Relaxed structures: YGa0.25Sc0.75O3/LaAl0.5Y0.5O3 on SrTiO3(001)

Each layer is strained to the substrate's lattice, and an alloy is one ordered cell. In a superlattice, the layers' middles were held while the interfaces relaxed.

Bulk YGa0.25Sc0.75O3, strained in its (001) plane, started from a⁻a⁻c⁺ tilts (YGa0.25Sc0.75O3), relaxed in r2SCAN:
{"group": "P-1", "cell": {"a": 5.524, "b": 5.524, "c": 7.837, "alpha": 90.33, "beta": 90.46, "gamma": 90.0}, "sites": [["Ga", "1a", 0, 0, 0], ["O", "2i", 0.0481, 0.8769, 0.2428], ["O", "2i", 0.1926, 0.3059, 0.4319], ["O", "2i", 0.1936, 0.2931, 0.0615], ["O", "2i", 0.2965, 0.8093, 0.9406], ["O", "2i", 0.3064, 0.8064, 0.5689], ["O", "2i", 0.4488, 0.3767, 0.7508], ["Sc", "1b", 0, 0, 0.5], ["Sc", "1e", 0.5, 0.5, 0], ["Sc", "1h", 0.5, 0.5, 0.5], ["Y", "2i", 0.055, 0.5181, 0.7539], ["Y", "2i", 0.4413, 0.0141, 0.2427]]}

Bulk YGa0.25Sc0.75O3, strained in its (001) plane, started from a⁻a⁻c⁻ tilts (YGa0.25Sc0.75O3), relaxed in r2SCAN:
{"group": "P-1", "cell": {"a": 5.524, "b": 5.524, "c": 7.983, "alpha": 90.11, "beta": 90.17, "gamma": 90.0}, "sites": [["Ga", "1a", 0, 0, 0], ["O", "2i", 0.1064, 0.9877, 0.7584], ["O", "2i", 0.1862, 0.7011, 0.0438], ["O", "2i", 0.2025, 0.2988, 0.4298], ["O", "2i", 0.2809, 0.204, 0.0614], ["O", "2i", 0.32, 0.8188, 0.4598], ["O", "2i", 0.3946, 0.5199, 0.7504], ["Sc", "1b", 0, 0, 0.5], ["Sc", "1e", 0.5, 0.5, 0], ["Sc", "1h", 0.5, 0.5, 0.5], ["Y", "2i", 0.0007, 0.5491, 0.7797], ["Y", "2i", 0.4964, 0.0414, 0.2688]]}

A superlattice of the two layers (6 Al, 3 Ga, 11 La, 72 O, 10 Sc and 18 Y atoms), relaxed in r2SCAN:
120
Lattice="5.524 0 0 0 5.524 0 0.7463 -0.2065 48.3497" pbc="T T T"
Al 5.51 0.018 0
Sc 2.797 2.78 0.044
O 3.99 1.091 0.411
O 4.459 3.962 0.404
O 0.488 0.095 1.908
La 5.512 2.583 2.018
O 2.348 2.86 2.121
La 2.868 5.338 2.067
O 3.869 1.23 3.739
O 4.34 3.812 3.717
Y 0.09 -0.003 4.134
Al 2.872 2.756 4.138
O 1.382 1.706 4.545
O 1.845 4.279 4.529
O 3.402 2.654 6.098
La 2.84 0.177 6.19
La 0.236 2.939 6.255
O 5.197 5.415 6.355
O 1.235 1.522 7.912
O 1.693 4.464 7.896
Al 0.218 0 8.32
Y 2.98 2.762 8.32
O 4.267 1.06 8.745
O 4.724 4.002 8.729
O 0.759 0.105 10.269
La 0.196 2.58 10.371
La 3.11 5.342 10.43
O 2.547 2.867 10.532
O 4.106 1.24 12.072
O 4.563 3.822 12.056
Y 0.326 0 12.481
Al 3.088 2.762 12.481
O 1.614 1.702 12.905
O 2.071 4.284 12.89
O 3.63 2.657 14.429
La 3.067 0.182 14.532
La 0.457 2.944 14.59
O 5.418 5.419 14.692
O 1.454 1.519 16.237
O 1.909 4.457 16.21
Al 0.437 -0.006 16.641
Y 3.198 2.76 16.647
O 4.944 3.996 17.049
O 4.484 1.055 17.071
O 0.983 0.095 18.591
La 0.419 2.562 18.683
La 3.338 5.334 18.77
O 2.771 2.886 18.873
O 4.326 1.216 20.403
O 4.836 3.773 20.393
Y 0.559 -0.01 20.805
Al 3.327 2.765 20.836
O 1.851 1.691 21.231
O 2.37 4.34 21.279
Y 3.266 0.295 22.796
O 3.852 2.53 22.762
La 0.65 2.967 22.862
O 5.47 5.396 22.95
O 2.272 4.466 24.335
O 1.75 1.558 24.384
Sc 3.376 2.751 24.809
Ga 0.652 -0.029 24.855
O 4.589 1.109 25.307
O 5.096 3.885 25.289
O 1.316 0.231 26.75
Y 3.503 5.21 26.716
Y 0.539 2.411 26.752
O 2.703 3.03 26.766
O 4.464 1.033 28.2
O 5.069 3.805 28.199
Sc 3.387 2.725 28.743
Sc 0.631 -0.045 28.754
O 1.696 1.649 29.284
O 2.307 4.4 29.308
Y 3.303 0.242 30.745
O 4.083 2.417 30.715
Y 0.723 3.025 30.774
O 5.482 5.197 30.771
O 1.706 1.562 32.211
O 2.271 4.379 32.195
Ga 0.655 -0.079 32.677
Sc 3.417 2.683 32.677
O 5.129 3.803 33.142
O 4.563 0.986 33.159
O 1.346 0.171 34.58
Y 0.588 2.343 34.579
O 2.748 2.95 34.629
Y 3.528 5.125 34.605
O 4.509 0.957 36.061
O 5.129 3.725 36.055
Sc 0.678 -0.111 36.595
Sc 3.44 2.651 36.595
O 1.751 1.577 37.135
O 2.371 4.344 37.129
Y 3.352 0.176 38.585
O 4.133 2.352 38.561
Y 0.768 2.959 38.611
O 5.534 5.131 38.61
O 2.317 4.314 40.036
O 1.76 1.499 40.055
Ga 0.713 -0.14 40.531
Sc 3.466 2.623 40.529
O 4.626 0.933 41.018
O 5.179 3.749 41.002
O 1.417 0.115 42.449
Y 6.162 2.284 42.443
O 2.804 2.894 42.494
Y 3.602 5.069 42.474
O 4.586 0.908 43.926
O 5.189 3.672 43.929
Sc 0.75 -0.171 44.48
Sc 3.497 2.589 44.469
O 1.82 1.514 45.033
O 2.438 4.281 45.039
O 4.178 2.305 46.438
Y 3.419 0.104 46.51
Y 0.829 2.886 46.512
O 5.636 5.097 46.511
O 1.843 1.363 47.968
O 2.288 4.223 47.971
